Relaxed structures from a DFT study of B on Si's site next to a vacancy of C in SiC (P63mc); 4H polytype

They can include metastable forms, forms that only their symmetry keeps from distorting, and reference structures, such as a clean host or a free molecule. Many lattices were held, and may come from another functional. Learned potentials proposed many of the starting structures, and made any amorphous part.

A supercell with the defect (1 B, 47 C and 47 Si atoms, charge +1), relaxed in r2SCAN:
95
Lattice="9.2337 5.3311 0 -9.2337 5.3311 0 0 5.3311 10.0772" pbc="T T T"
Si -1.534 2.664 0.001
Si -6.155 5.326 0.001
Si -0.002 5.334 0.006
Si 6.16 5.334 0.004
Si 3.081 5.356 0.048
Si -4.601 7.986 0.049
Si -1.548 7.996 0
Si 1.516 2.648 0.052
C -1.538 2.668 1.89
C 1.546 2.668 1.909
C -6.156 5.329 1.886
C -3.08 5.334 1.885
C 0 5.332 1.894
C 3.078 5.314 1.906
C 6.155 5.331 1.892
C -4.623 7.999 1.907
C -1.541 7.999 1.888
C 1.539 7.991 1.882
C 4.616 7.991 1.883
C 0.001 10.665 1.885
Si -0.009 1.773 2.529
Si -4.615 4.44 2.514
Si -1.539 4.444 2.524
Si 1.53 4.444 2.542
Si 4.627 4.443 2.542
Si -6.155 7.093 2.541
Si -3.068 7.104 2.528
Si 0.001 7.111 2.524
Si 3.078 7.111 2.518
Si 6.154 7.11 2.525
Si -1.538 9.776 2.524
Si 1.538 9.771 2.513
C -1.535 4.445 4.416
C 1.54 4.436 4.425
C -6.155 7.098 4.43
C -3.073 7.109 4.418
C 0.007 7.112 4.422
C 3.079 7.101 4.402
C 6.151 7.111 4.423
C -4.615 9.767 4.425
C -1.541 9.776 4.416
C 1.536 9.773 4.4
C 4.622 9.773 4.4
C -0.003 12.441 4.417
Si -3.074 5.332 5.034
Si 0.004 5.335 5.045
Si 3.079 5.327 5.039
Si -7.696 7.989 5.048
Si -4.614 7.989 5.048
Si -1.533 8.002 5.043
Si 1.551 8.004 5.027
Si 4.605 8.004 5.028
Si 7.69 8.002 5.043
Si 3.079 10.642 5.029
Si -3.081 10.666 5.046
Si -0.002 10.663 5.034
C 0.022 5.351 6.933
C -4.621 7.966 6.934
C -1.512 8.007 6.932
C 1.666 8.069 6.941
C 4.491 8.068 6.94
C 3.079 10.514 6.942
C -6.156 10.652 6.924
C -3.099 10.681 6.934
C -0.008 10.667 6.922
C 6.164 10.667 6.921
C -1.565 13.339 6.932
C 1.543 13.298 6.934
B 3.077 8.885 7.107
Si 1.577 6.26 7.54
Si 0.053 8.9 7.541
Si 6.101 8.901 7.539
Si 1.553 11.497 7.541
Si 4.603 11.497 7.539
Si -4.656 11.592 7.54
Si -1.531 6.227 7.552
Si -6.156 8.874 7.553
Si -3.078 8.886 7.553
Si -1.547 11.558 7.552
Si 0 14.219 7.553
C 1.564 6.244 9.444
C -6.156 8.883 9.449
C -3.08 8.883 9.45
C 6.12 8.896 9.443
C 1.551 11.515 9.446
C 4.608 11.516 9.444
C -4.643 11.578 9.444
C 0.003 14.219 9.45
C -1.538 6.223 9.451
C 0.035 8.893 9.45
C -1.539 11.553 9.45
Si 0 5.34 10.076
Si -3.08 10.673 10.075
Si 1.543 13.324 10.073
Si 4.612 13.323 10.074

A supercell with the defect (1 B, 47 C and 47 Si atoms, charge +1), relaxed in HSE06:
95
Lattice="9.2337 5.3311 0 -9.2337 5.3311 0 0 5.3311 10.0772" pbc="T T T"
Si -1.534 2.665 0
Si -6.155 5.326 0
Si -0.003 5.334 0.006
Si 6.16 5.334 0.003
Si 3.08 5.356 0.048
Si 1.516 2.649 0.053
Si -4.601 7.986 0.05
C -1.538 2.668 1.89
C 1.546 2.668 1.909
C -6.156 5.329 1.886
C -3.08 5.334 1.885
C 0 5.332 1.894
C 3.078 5.313 1.906
C 6.155 5.331 1.893
C -4.624 7.999 1.907
C -1.541 7.999 1.888
C 1.539 7.991 1.882
C 4.616 7.99 1.883
C 0.002 10.665 1.885
Si -0.009 1.773 2.529
Si -4.615 4.439 2.513
Si -1.539 4.444 2.524
Si 1.53 4.444 2.542
Si 4.627 4.443 2.542
Si -6.155 7.093 2.542
Si -3.068 7.104 2.528
Si 0.001 7.111 2.524
Si 3.078 7.111 2.518
Si 6.155 7.11 2.525
Si -1.538 9.776 2.523
Si 1.538 9.771 2.513
C -1.534 4.445 4.416
C 1.54 4.436 4.425
C -6.155 7.097 4.431
C -3.073 7.109 4.418
C 0.008 7.112 4.422
C 3.079 7.101 4.403
C 6.15 7.111 4.423
C -4.615 9.767 4.425
C -1.541 9.776 4.416
C 1.536 9.773 4.4
C 4.622 9.773 4.4
C -0.003 12.44 4.418
Si -3.074 5.332 5.033
Si 0.004 5.335 5.045
Si 3.079 5.327 5.039
Si -7.696 7.989 5.048
Si -4.614 7.989 5.048
Si -1.533 8.002 5.043
Si 1.551 8.004 5.027
Si 4.605 8.004 5.028
Si 7.689 8.002 5.043
Si 3.079 10.642 5.029
Si -3.081 10.666 5.046
Si -0.002 10.663 5.034
C 0.023 5.351 6.933
C -4.621 7.966 6.934
C -1.511 8.007 6.933
C 1.667 8.071 6.942
C 4.489 8.07 6.941
C 3.078 10.512 6.943
C -6.156 10.652 6.924
C -3.1 10.681 6.934
C -0.008 10.667 6.922
C 6.165 10.667 6.921
C -1.566 13.339 6.932
C 1.543 13.297 6.935
B 3.077 8.885 7.104
Si 1.578 6.261 7.539
Si 0.054 8.9 7.541
Si 6.101 8.901 7.539
Si 1.553 11.496 7.54
Si 4.602 11.496 7.539
Si -4.656 11.592 7.54
Si -1.531 6.227 7.552
Si -6.156 8.874 7.553
Si -3.078 8.886 7.553
Si -1.547 11.558 7.552
Si 0 14.219 7.553
C 1.565 6.246 9.444
C -6.156 8.883 9.449
C -3.08 8.884 9.45
C 6.118 8.896 9.444
C 1.551 11.514 9.446
C 4.607 11.515 9.444
C -4.644 11.579 9.444
C 0.003 14.22 9.45
C -1.538 6.224 9.451
C 0.036 8.894 9.45
C -1.539 11.554 9.45
Si 0.001 5.341 10.075
Si -3.08 10.674 10.074
Si -1.549 13.327 10.076
Si 1.543 13.323 10.072
Si 4.612 13.322 10.073

A supercell with the defect (1 B, 47 C and 47 Si atoms, charge +1), relaxed in PBEsol:
95
Lattice="9.2337 5.3311 0 -9.2337 5.3311 0 0 5.3311 10.0772" pbc="T T T"
Si -1.532 2.666 0
Si 1.527 2.654 0.047
Si -6.155 5.324 0.001
Si -0.004 5.335 0.006
Si 3.081 5.344 0.043
Si 6.162 5.335 0.003
Si -4.613 7.993 0.044
C -1.538 2.668 1.89
C 1.548 2.669 1.908
C -6.156 5.328 1.887
C -3.081 5.334 1.885
C 0 5.333 1.895
C 3.077 5.311 1.905
C 6.155 5.332 1.893
C -4.625 8 1.906
C -1.542 8 1.888
C 1.539 7.99 1.882
C 4.616 7.989 1.883
C 0.002 10.666 1.885
Si -0.007 1.774 2.527
Si -4.615 4.439 2.515
Si -1.539 4.445 2.524
Si 1.53 4.444 2.543
Si 4.627 4.443 2.542
Si -6.155 7.092 2.543
Si -3.069 7.104 2.526
Si 0.001 7.111 2.525
Si 3.078 7.109 2.517
Si 6.155 7.11 2.526
Si -1.538 9.776 2.524
Si 1.538 9.77 2.514
C -1.534 4.446 4.415
C 1.54 4.436 4.426
C -6.155 7.097 4.433
C -3.073 7.109 4.417
C 0.008 7.112 4.424
C 3.079 7.1 4.404
C 6.15 7.112 4.425
C -4.615 9.767 4.425
C -1.541 9.776 4.415
C 1.536 9.773 4.402
C 4.622 9.773 4.402
C -0.003 12.441 4.417
Si -3.074 5.332 5.033
Si 0.004 5.335 5.045
Si 3.079 5.327 5.04
Si -7.697 7.989 5.049
Si -4.614 7.989 5.049
Si -1.533 8.002 5.043
Si 1.552 8.005 5.031
Si 4.604 8.004 5.032
Si 7.69 8.003 5.043
Si 3.079 10.64 5.033
Si -3.08 10.666 5.046
Si -0.002 10.663 5.034
C 0.024 5.351 6.934
C -4.621 7.965 6.935
C -1.511 8.008 6.933
C 1.672 8.073 6.949
C 4.484 8.072 6.947
C -6.156 10.651 6.924
C -3.101 10.681 6.935
C -0.009 10.668 6.922
C 6.166 10.668 6.92
C -1.566 13.34 6.933
C 1.543 13.297 6.936
C 3.079 10.506 6.95
B 3.077 8.885 7.112
Si 1.578 6.261 7.539
Si 0.054 8.9 7.541
Si 6.1 8.901 7.538
Si 1.554 11.496 7.54
Si 4.602 11.496 7.538
Si -4.656 11.593 7.539
Si -1.53 6.228 7.552
Si -6.156 8.874 7.553
Si -3.079 8.886 7.553
Si -1.548 11.559 7.552
Si 0 14.219 7.553
C 1.566 6.245 9.443
C -6.156 8.881 9.45
C 0.037 8.894 9.45
C 6.117 8.897 9.441
C 1.552 11.513 9.445
C 4.608 11.514 9.443
C -4.645 11.58 9.443
C -1.54 11.554 9.45
C -1.537 6.224 9.45
C -3.08 8.884 9.45
C 0.003 14.22 9.45
Si 0.003 5.342 10.075
Si -3.083 10.676 10.074
Si -1.551 13.328 10.076
Si 1.544 13.321 10.073
Si 4.612 13.32 10.074

A supercell with the defect (1 B, 47 C and 47 Si atoms, charge +1), relaxed in RPBE:
95
Lattice="9.2337 5.3311 0 -9.2337 5.3311 0 0 5.3311 10.0772" pbc="T T T"
Si -1.53 2.666 0
Si 1.536 2.659 0.045
Si -6.155 5.325 0.001
Si -0.004 5.335 0.006
Si 3.081 5.333 0.041
Si 6.162 5.335 0.003
Si -4.622 7.998 0.042
C -1.537 2.669 1.89
C 1.549 2.67 1.907
C -6.156 5.328 1.887
C -3.081 5.334 1.885
C 0 5.333 1.894
C 3.078 5.31 1.905
C 6.155 5.332 1.893
C -4.627 8 1.905
C -1.542 8 1.888
C 1.539 7.99 1.882
C 4.616 7.989 1.883
C 0.003 10.666 1.885
Si -0.007 1.774 2.526
Si -4.615 4.438 2.515
Si -1.539 4.445 2.524
Si 1.53 4.443 2.543
Si 4.627 4.443 2.542
Si -6.155 7.092 2.544
Si -3.07 7.105 2.525
Si 0.001 7.111 2.525
Si 3.078 7.108 2.516
Si 6.155 7.11 2.526
Si -1.538 9.776 2.524
Si 1.538 9.77 2.514
C -1.534 4.446 4.415
C 1.54 4.436 4.426
C -6.155 7.097 4.434
C -3.073 7.11 4.416
C 0.008 7.112 4.424
C 3.079 7.1 4.403
C 6.15 7.112 4.425
C -4.615 9.767 4.426
C -1.541 9.777 4.415
C 1.536 9.773 4.402
C 4.622 9.773 4.402
C -0.002 12.441 4.416
Si -3.074 5.333 5.033
Si 0.004 5.335 5.045
Si 3.079 5.326 5.039
Si -7.697 7.989 5.049
Si -4.614 7.989 5.049
Si -1.533 8.003 5.043
Si 1.552 8.004 5.031
Si 4.604 8.004 5.032
Si 7.69 8.003 5.043
Si 3.079 10.64 5.034
Si -3.081 10.666 5.047
Si -0.002 10.663 5.034
C 0.024 5.351 6.934
C -4.621 7.965 6.936
C -1.511 8.008 6.934
C 1.671 8.072 6.95
C 4.485 8.072 6.949
C -6.156 10.65 6.924
C -3.101 10.682 6.935
C -0.009 10.668 6.922
C 6.166 10.669 6.92
C -1.566 13.34 6.933
C 1.543 13.296 6.936
C 3.079 10.507 6.952
B 3.077 8.885 7.112
Si 1.578 6.261 7.539
Si 0.054 8.9 7.541
Si 6.1 8.901 7.538
Si 1.554 11.496 7.541
Si 4.602 11.496 7.539
Si -4.657 11.593 7.54
Si -1.53 6.228 7.552
Si -6.156 8.874 7.553
Si -3.078 8.886 7.553
Si -1.548 11.559 7.552
Si 0 14.219 7.553
C 1.568 6.248 9.443
C -6.156 8.881 9.449
C 0.04 8.894 9.449
C 6.114 8.897 9.441
C 1.553 11.51 9.445
C 4.606 11.511 9.443
C -4.646 11.582 9.443
C -1.54 11.554 9.45
C -1.537 6.224 9.45
C -3.08 8.884 9.45
C 0.003 14.22 9.45
Si 0.004 5.343 10.075
Si -3.083 10.677 10.074
Si -1.553 13.329 10.076
Si 1.544 13.319 10.072
Si 4.611 13.319 10.073
